Relaxed crystal structures

Zr3C2N (P-3m1), relaxed in r2SCAN:
{"group": "P-3m1", "cell": {"a": 3.304, "c": 8.099}, "sites": [["Zr", "1b", 0, 0, 0.5], ["Zr", "2d", "1/3", "2/3", 0.1702], ["N", "1a", 0, 0, 0], ["C", "2d", "1/3", "2/3", 0.6723]]}

Hf3C2N (I4/mmm), relaxed in r2SCAN:
{"group": "I4/mmm", "cell": {"a": 3.254, "c": 13.816}, "sites": [["Hf", "2a", 0, 0, 0], ["Hf", "4e", 0, 0, 0.3328], ["C", "4e", 0, 0, 0.165], ["N", "2b", 0, 0, 0.5]]}

Hf3C2O (P-3m1), relaxed in r2SCAN:
{"group": "P-3m1", "cell": {"a": 3.277, "c": 7.984}, "sites": [["Hf", "1b", 0, 0, 0.5], ["Hf", "2d", "1/3", "2/3", 0.185], ["O", "1a", 0, 0, 0], ["C", "2d", "1/3", "2/3", 0.6753]]}

Ta3BC2 (P-3m1), relaxed in r2SCAN:
{"group": "P-3m1", "cell": {"a": 3.183, "c": 7.805}, "sites": [["Ta", "1b", 0, 0, 0.5], ["Ta", "2d", "1/3", "2/3", 0.1693], ["B", "1a", 0, 0, 0], ["C", "2d", "1/3", "2/3", 0.6637]]}

TaB (Fm-3m), no spin, relaxed in r2SCAN:
{"group": "Fm-3m", "cell": {"a": 4.583}, "sites": [["Ta", "4a", 0, 0, 0], ["B", "4b", 0.5, 0.5, 0.5]]}

Hf3C2N (C2/m), relaxed in r2SCAN:
{"group": "C2/m", "cell": {"a": 5.641, "b": 9.767, "c": 5.64, "beta": 109.5}, "sites": [["Hf", "4i", 0.2519, 0, 0.2511], ["Hf", "8j", 0.2501, 0.3341, 0.2527], ["N", "4g", 0, 0.1663, 0], ["C", "2b", 0, 0.5, 0], ["C", "2c", 0, 0, 0.5], ["C", "4h", 0, 0.6665, 0.5]]}

Hf3C2N (P-3m1), relaxed in r2SCAN:
{"group": "P-3m1", "cell": {"a": 3.257, "c": 15.957}, "sites": [["Hf", "2d", "1/3", "2/3", 0.0811], ["Hf", "2c", 0, 0, 0.2514], ["Hf", "2d", "1/3", "2/3", 0.5826], ["N", "2d", "1/3", "2/3", 0.834], ["C", "1a", 0, 0, 0], ["C", "2d", "1/3", "2/3", 0.3295], ["C", "1b", 0, 0, 0.5]]}
